Relaxed surfaces of Mo2MgSi2 (P4/mbm)

Miller indices refer to the conventional cell with roughly a = 6.6 Å, c = 3.3 Å. A slab's termination, or an adsorbate's site, needn't be the most stable one. Unless it was free, the lattice is the bulk crystal's, which may come from another functional.

A (110) slab (6 Mg, 12 Mo and 12 Si atoms), relaxed in r2SCAN with the first 10 atoms held:
30
Lattice="3.3233 0 0 0 9.3415 0 0 0 27.8148" pbc="T T F"
Mg 1.662 0 11.961
Mg 1.662 4.671 11.961
Mo 0 2.335 12.738
Si 1.662 7.006 13.097
Si 1.662 1.136 14.296
Si 1.662 3.535 14.296
Mo 0 5.448 14.296
Mo 0 8.564 14.296
Si 1.662 7.006 15.495
Mo 0 2.335 15.854
Mg 1.662 4.83 7.144
Mg 1.662 9.182 7.144
Mo 0 7.006 8.227
Si 1.662 2.335 8.261
Si 1.662 5.794 9.615
Si 1.662 8.218 9.615
Mo 0 0.789 9.667
Mo 0 3.882 9.667
Si 1.662 2.335 10.781
Mo 0 7.006 11.221
Mg 1.662 4.696 16.649
Mg 1.662 9.317 16.649
Mo 0 7.006 17.381
Si 1.662 2.335 17.752
Mo 0 0.786 18.905
Mo 0 3.885 18.905
Si 1.662 5.777 19.062
Si 1.662 8.235 19.062
Si 1.662 2.335 20.131
Mo 0 7.006 20.304

A (110) slab (12 Mg, 24 Mo and 24 Si atoms), relaxed in r2SCAN with the first 24 atoms held:
60
Lattice="3.3233 0 0 0 18.6829 0 0 0 28.5922" pbc="T T F"
Mg 1.662 0 11.961
Mg 1.662 4.671 11.961
Mg 1.662 9.341 11.961
Mg 1.662 14.012 11.961
Mo 0 2.335 12.738
Mo 0 11.677 12.738
Si 1.662 7.006 13.097
Si 1.662 16.348 13.097
Si 1.662 1.136 14.296
Si 1.662 3.535 14.296
Mo 0 5.448 14.296
Mo 0 8.564 14.296
Si 1.662 10.478 14.296
Si 1.662 12.876 14.296
Mo 0 14.79 14.296
Mo 0 17.906 14.296
Si 1.662 7.006 15.495
Si 1.662 16.348 15.495
Mo 0 2.335 15.854
Mo 0 11.677 15.854
Mg 1.662 0 16.631
Mg 1.662 4.671 16.631
Mg 1.662 9.341 16.631
Mg 1.662 14.012 16.631
Mg 1.662 4.766 7.171
Mg 1.662 18.587 7.169
Si 1.662 2.335 8.305
Mo 0 6.897 8.258
Mo 0 16.457 8.257
Si 1.662 11.677 8.45
Si 1.662 8.241 9.485
Si 1.662 15.113 9.484
Si 1.662 5.806 9.65
Si 1.662 17.548 9.649
Mo 0 0.775 9.689
Mo 0 3.895 9.689
Mo 0 10.127 9.685
Mo 0 13.226 9.685
Si 1.662 2.335 10.794
Si 1.662 11.677 10.833
Mo 0 7.021 11.222
Mo 0 16.333 11.221
Mo 0 7.007 17.364
Mo 0 16.347 17.376
Si 1.662 2.346 17.784
Si 1.662 11.667 17.785
Mo 0 0.799 18.907
Mo 0 3.909 18.94
Mo 0 10.104 18.94
Mo 0 13.213 18.907
Si 1.662 5.808 18.962
Si 1.662 8.205 18.962
Si 1.662 15.113 19.048
Si 1.662 17.582 19.048
Si 1.662 2.291 20.208
Si 1.662 11.722 20.209
Mo 0 16.348 20.284
Mo 0 7.007 20.357
Mg 1.662 4.859 21.412
Mg 1.662 9.154 21.411

A (100) slab (4 Mg, 8 Mo and 8 Si atoms), relaxed in r2SCAN with the first 7 atoms held:
20
Lattice="3.3233 0 0 0 6.6054 0 0 0 26.9428" pbc="T T F"
Si 1.662 4.151 11.441
Mo 0 2.201 11.694
Mo 0 5.504 12.794
Si 1.662 0.848 13.047
Mg 1.662 3.303 13.895
Si 1.662 5.757 14.743
Mo 0 1.102 14.997
Mg 1.662 3.106 7.235
Si 1.662 5.854 8.108
Mo 0 1.088 8.541
Mo 0 4.383 9.469
Si 1.662 2.46 9.753
Mg 1.662 6.591 10.607
Mo 0 4.408 16.098
Si 1.662 2.481 16.369
Mg 1.662 6.576 17.162
Si 1.662 4.074 18.214
Mo 0 2.168 18.257
Mo 0 5.617 19.206
Si 1.662 0.779 19.63

A (210) slab (16 Mg, 32 Mo and 32 Si atoms), relaxed in r2SCAN:
80
Lattice="3.3233 0 0 0 29.5403 0 0 0 26.3961" pbc="T T F"
Mg 1.662 28.276 7.267
Si 1.662 10.636 7.637
Si 1.662 25.47 7.586
Si 1.662 21.769 7.73
Si 1.662 6.92 7.762
Mo 0 8.787 8.368
Mg 1.662 17.752 8.431
Mo 0 23.634 8.354
Mg 1.662 2.92 8.458
Mo 0 0.44 8.939
Mo 0 5.456 8.915
Mo 0 15.291 8.897
Mo 0 20.274 8.855
Mo 0 11.765 9.284
Mo 0 26.612 9.306
Si 1.662 13.64 9.658
Si 1.662 9.934 9.914
Si 1.662 24.767 9.902
Si 1.662 28.417 9.904
Mg 1.662 7.343 10.312
Mg 1.662 22.162 10.276
Si 1.662 15.928 10.548
Si 1.662 19.529 10.518
Si 1.662 1.182 10.611
Si 1.662 4.722 10.584
Mo 0 17.722 11.207
Mo 0 2.946 11.291
Mo 0 9.338 11.723
Mg 1.662 11.862 11.66
Mo 0 14.279 11.689
Mo 0 24.133 11.725
Mg 1.662 26.605 11.744
Mo 0 29.052 11.785
Mo 0 20.682 12.195
Mo 0 5.901 12.253
Si 1.662 18.82 12.812
Si 1.662 22.491 12.822
Si 1.662 4.043 12.905
Si 1.662 7.704 12.857
Mg 1.662 1.477 13.237
Mg 1.662 16.248 13.159
Si 1.662 10.02 13.539
Si 1.662 13.682 13.491
Si 1.662 24.773 13.574
Si 1.662 28.445 13.584
Mo 0 11.824 14.143
Mo 0 26.582 14.201
Mo 0 18.213 14.611
Mo 0 3.445 14.707
Mg 1.662 5.862 14.736
Mo 0 8.386 14.673
Mg 1.662 20.66 14.652
Mo 0 23.131 14.672
Mo 0 14.778 15.105
Mo 0 0.003 15.189
Si 1.662 1.796 15.848
Si 1.662 13.002 15.812
Si 1.662 16.543 15.785
Si 1.662 27.735 15.878
Mg 1.662 10.381 16.084
Mg 1.662 25.102 16.12
Si 1.662 7.79 16.482
Si 1.662 18.847 16.492
Si 1.662 22.497 16.494
Si 1.662 4.084 16.738
Mo 0 5.96 17.113
Mo 0 20.653 17.09
Mo 0 2.434 17.499
Mo 0 12.268 17.481
Mo 0 17.285 17.457
Mo 0 26.99 17.541
Mg 1.662 14.804 17.938
Mo 0 8.937 18.028
Mo 0 23.631 18.043
Mg 1.662 29.513 17.965
Si 1.662 10.804 18.634
Si 1.662 25.495 18.666
Si 1.662 7.088 18.759
Si 1.662 21.794 18.811
Mg 1.662 18.988 19.129

A (211) slab (20 Mg, 40 Mo and 40 Si atoms), relaxed in r2SCAN:
100
Lattice="9.3707 0 0 4.7145 14.0171 0 0 0 25.6194" pbc="T T F"
Mg 1.952 0.75 7.302
Si 4.068 3.189 8.035
Si 7.631 6.797 8.044
Si 6.442 10.348 8.038
Mg 10.434 11.248 8.033
Si 9.938 13.882 7.988
Mg 8.27 4.226 8.156
Mo 10.094 6.432 8.284
Mo 12.408 13.269 8.327
Si 8.847 1.668 8.413
Si 5.391 12.435 8.444
Si 3.001 5.291 8.529
Mo 5.513 5.306 8.498
Si 11.197 8.764 8.453
Mo 7.835 12.434 8.493
Mo 1.535 3.218 8.58
Mo 3.79 10.493 8.55
Mo 8.573 9.061 8.822
Mo 6.235 2.061 8.85
Mg 5.825 8.18 9.311
Mg 3.644 1.188 9.607
Mo 0.838 0.287 10.246
Mo 3.162 7.285 10.188
Si 6.562 4.061 10.299
Si 8.879 11.079 10.264
Si 7.661 0.61 10.352
Si 9.999 7.633 10.358
Mo 3.974 3.906 10.648
Mo 7.864 6.245 10.63
Mo 6.278 10.924 10.626
Mo 10.245 13.24 10.624
Mg 10.661 5.099 10.665
Mg 13.072 12.149 10.746
Si 5.308 6.074 10.847
Si 4.152 9.58 10.793
Si 1.816 2.572 10.873
Si 7.667 13.062 10.891
Mo 8.645 2.861 10.992
Mo 10.987 9.892 10.96
Mg 5.919 1.972 11.728
Mg 8.229 8.976 11.681
Mo 5.517 8.056 12.405
Mo 3.174 1.052 12.46
Si 8.849 4.847 12.526
Si 2.971 8.372 12.525
Si 11.201 11.862 12.532
Si 0.618 1.365 12.571
Mo 7.847 0.034 12.831
Mo 6.293 4.679 12.794
Mg 3.565 5.853 12.81
Mo 10.208 7.028 12.825
Mo 8.654 11.672 12.788
Mg 5.922 12.862 12.81
Si 6.513 10.342 13.049
Si 4.159 3.335 13.094
Si 7.652 6.859 13.094
Si 10.015 13.861 13.088
Mo 1.613 3.651 13.214
Mo 3.956 10.654 13.16
Mg 8.271 2.73 13.938
Mg 10.582 9.734 13.891
Mo 7.856 8.846 14.627
Mo 5.514 1.815 14.659
Si 5.314 9.135 14.746
Si 13.548 12.662 14.728
Si 2.978 2.127 14.826
Si 11.192 5.633 14.773
Mg 8.144 13.575 14.874
Mo 0.852 0.782 14.993
Mo 8.636 5.461 14.989
Mg 5.84 6.608 14.955
Mo 3.156 7.801 14.972
Mo 10.971 12.484 14.995
Si 6.502 4.073 15.262
Si 9.939 7.646 15.32
Si 8.84 11.097 15.267
Si 7.622 0.628 15.355
Mo 3.968 4.422 15.431
Mo 6.292 11.42 15.374
Mg 12.857 10.519 16.012
Mg 1.305 3.527 16.308
Mo 7.928 2.646 16.797
Mo 10.266 9.646 16.769
Mo 5.596 8.489 17.039
Mo 3.34 1.213 17.069
Si 4.129 6.415 17.09
Mo 10.988 6.401 17.121
Mo 13.38 13.29 17.126
Si 5.303 2.943 17.166
Si 7.654 10.038 17.206
Si 6.453 13.288 17.176
Mo 6.407 5.274 17.336
Mo 8.808 12.455 17.293
Mg 8.231 7.481 17.463
Mg 6.067 0.458 17.586
Si 0.688 1.359 17.581
Si 8.869 4.91 17.576
Si 3.062 8.518 17.585
Si 11.277 11.841 17.632
Mg 5.179 10.957 18.318

A (201) slab (10 Mg, 20 Mo and 20 Si atoms), relaxed in r2SCAN:
50
Lattice="6.6054 0 0 0 9.3707 0 0 0 25.1535" pbc="T T F"
Si 5.776 1.786 7.23
Si 4.132 6.471 7.23
Mg 3.267 1.328 7.72
Mo 4.5 3.923 7.675
Mg 0.035 6.013 7.72
Mo 5.408 8.608 7.675
Si 0.854 0.564 8.311
Si 2.448 5.25 8.311
Mo 1.066 3.115 8.372
Mo 2.237 7.8 8.372
Si 5.813 4.217 9.63
Si 4.096 8.902 9.63
Mo 5.502 1.605 9.894
Mo 4.406 6.29 9.894
Mg 3.312 3.597 10.228
Mg 6.596 8.282 10.228
Mo 2.171 0.841 10.644
Mo 1.132 5.527 10.644
Si 0.849 2.971 10.839
Si 2.454 7.656 10.839
Si 4.142 1.833 11.966
Si 5.766 6.519 11.966
Mo 5.507 3.96 12.187
Mo 4.401 8.645 12.187
Mg 0 1.237 12.577
Mg 3.303 5.922 12.577
Mo 2.205 3.199 12.966
Mo 1.098 7.885 12.966
Si 2.463 0.641 13.187
Si 0.84 5.326 13.187
Si 4.151 4.189 14.315
Si 5.757 8.874 14.315
Mo 4.435 1.632 14.509
Mo 5.473 6.318 14.509
Mg 0.009 3.562 14.925
Mg 3.294 8.247 14.925
Mo 1.103 0.869 15.26
Mo 2.2 5.554 15.26
Si 2.51 2.943 15.524
Si 0.793 7.628 15.524
Si 5.751 1.91 16.842
Mo 4.369 4.045 16.782
Si 4.157 6.595 16.842
Mo 5.539 8.73 16.782
Mg 3.338 1.146 17.434
Mg 6.57 5.832 17.434
Mo 1.197 3.236 17.479
Mo 2.105 7.922 17.479
Si 0.83 0.688 17.923
Si 2.473 5.374 17.923

A (310) slab (10 Mg, 20 Mo and 20 Si atoms), relaxed in r2SCAN:
50
Lattice="3.3233 0 0 0 20.8882 0 0 0 23.9514" pbc="T T F"
Si 1.662 18.713 7.4
Mg 1.662 14.705 7.506
Mo 0 12.237 7.626
Si 1.662 1.451 7.686
Mg 1.662 4.111 7.719
Si 1.662 6.91 7.728
Mo 0 8.72 7.663
Si 1.662 10.499 8.109
Mo 0 17.102 8.307
Mo 0 20.47 8.266
Mo 0 5.892 9.447
Si 1.662 12.599 9.357
Mo 0 2.423 9.553
Si 1.662 0.503 9.934
Mg 1.662 8.424 9.878
Si 1.662 16.141 9.854
Mg 1.662 18.771 9.988
Mo 0 10.812 10.25
Mo 0 14.265 10.269
Si 1.662 4.139 10.353
Si 1.662 6.305 11.38
Mo 0 17.052 11.67
Mo 0 20.534 11.682
Si 1.662 9.958 11.93
Mg 1.662 2.089 11.976
Mg 1.662 12.533 11.976
Si 1.662 15.108 12.021
Mo 0 4.532 12.269
Mo 0 8.014 12.281
Si 1.662 18.76 12.572
Si 1.662 0.039 13.598
Mo 0 10.801 13.682
Mo 0 14.253 13.702
Si 1.662 3.675 14.018
Mg 1.662 6.294 13.964
Si 1.662 8.924 14.097
Mg 1.662 16.642 14.073
Mo 0 1.755 14.398
Mo 0 19.174 14.504
Si 1.662 12.466 14.595
Mo 0 7.964 15.644
Mo 0 4.596 15.686
Si 1.662 14.567 15.842
Mg 1.662 0.067 16.232
Si 1.662 18.156 16.223
Si 1.662 2.727 16.266
Mo 0 12.828 16.326
Mo 0 16.346 16.289
Mg 1.662 10.361 16.445
Si 1.662 6.352 16.552

A (221) slab (12 Mg, 24 Mo and 24 Si atoms), relaxed in r2SCAN:
60
Lattice="9.3707 0 0 4.7145 8.0983 0 0 0 26.0446" pbc="T T F"
Si 8.887 8.055 7.202
Mg 3.8 2.441 7.64
Mo 1.789 0.39 7.886
Si 8.748 0.918 7.986
Mo 6.274 0.935 8.093
Mg 10.319 5.913 8.111
Si 7.725 3.068 8.176
Mo 10.366 2.797 8.704
Si 2.976 4.433 8.976
Si 6.412 6.337 9.1
Mo 3.951 6.776 9.248
Mo 5.564 4.018 9.283
Mo 8.465 7.736 9.837
Si 5.201 1.706 10.132
Mg 8.211 4.707 10.103
Si 11.119 7.691 10.126
Mg 0.945 0.531 10.393
Mo 7.774 1.773 10.525
Mo 3.101 2.676 11.106
Si 9.93 2.985 11.077
Si 4.095 5.029 11.106
Mo 10.918 5.361 11.087
Mo 6.232 6.255 11.768
Si 8.794 6.377 12.031
Si 2.882 0.354 12.088
Mg 5.816 3.329 12.07
Mg 12.834 7.371 12.09
Mo 5.425 0.436 12.385
Si 7.561 1.655 13.004
Si 11.122 3.7 13.04
Mo 8.557 4.029 12.981
Mo 10.126 1.325 13.063
Mo 3.887 4.918 13.659
Mg 3.496 2.025 13.975
Si 6.431 5 13.957
Mg 10.564 6.081 13.955
Si 5.233 7.076 14.014
Mo 7.795 7.198 14.277
Si 5.218 0.325 14.939
Mo 6.212 2.679 14.938
Si 8.753 2.369 14.968
Mo 12.48 8.092 14.958
Mo 10.909 3.581 15.52
Mg 8.367 4.823 15.652
Mg 1.101 0.647 15.941
Si 4.111 3.648 15.912
Si 12.278 5.762 15.919
Mo 5.562 5.717 16.208
Mo 3.748 1.337 16.761
Mo 10.076 6.676 16.796
Si 7.615 7.116 16.944
Si 6.336 0.921 17.069
Mo 8.317 2.557 17.341
Si 1.587 2.286 17.869
Mg 13.078 7.54 17.933
Mo 3.038 4.419 17.952
Si 9.935 4.436 18.058
Mo 7.523 4.965 18.158
Mg 5.512 2.913 18.404
Si 5.14 5.397 18.843

A (301) slab (12 Mg, 24 Mo and 24 Si atoms), relaxed in r2SCAN:
60
Lattice="6.6054 0 0 0 11.9596 0 0 0 25.097" pbc="T T F"
Si 0.651 10.88 7.299
Mg 6.504 7.231 7.455
Si 5.778 2.822 7.641
Mo 2.177 8.994 7.703
Mo 4.482 4.967 7.752
Si 2.48 6.493 8.048
Mg 3.282 2.424 8.193
Mo 5.532 0.302 8.489
Mo 1.099 4.332 8.505
Si 4.193 10.122 8.495
Si 0.864 1.856 8.978
Mo 2.2 11.653 9.333
Mo 4.375 7.653 9.436
Mg 6.587 9.696 9.425
Si 5.837 5.631 9.54
Si 2.5 9.245 10.079
Mo 5.507 3.099 10.27
Mg 3.313 5.139 10.256
Mo 1.128 7.132 10.293
Si 4.12 1.001 10.392
Si 0.858 4.638 10.953
Mg 0.005 0.532 11.14
Mo 2.192 2.5 11.155
Mo 4.422 10.483 11.178
Si 5.749 8.327 11.415
Si 2.464 0.044 11.867
Mo 5.52 5.867 12.111
Mg 3.305 7.888 12.125
Mo 1.109 9.885 12.122
Si 4.155 3.738 12.279
Si 0.853 7.413 12.818
Mo 4.412 1.266 12.975
Mg 0.002 3.263 12.972
Mo 2.217 5.283 12.986
Si 5.767 11.106 13.23
Si 2.446 2.823 13.682
Mo 1.119 0.668 13.919
Mo 5.494 8.651 13.942
Mg 3.307 10.618 13.957
Si 4.161 6.512 14.144
Si 0.818 10.149 14.705
Mo 4.431 4.018 14.804
Mg 0.01 6.011 14.841
Mo 2.204 8.051 14.827
Si 5.803 1.905 15.017
Si 2.535 5.52 15.557
Mg 3.284 1.455 15.672
Mo 1.073 3.497 15.661
Mo 5.503 11.457 15.763
Si 4.167 9.294 16.119
Si 0.89 1.029 16.601
Mo 4.401 6.818 16.592
Mo 2.229 10.848 16.608
Mg 6.585 8.727 16.904
Si 5.782 4.657 17.049
Mo 1.179 6.184 17.344
Mo 5.48 2.156 17.394
Si 2.475 8.328 17.456
Mg 3.201 3.919 17.642
Si 3.953 0.27 17.798
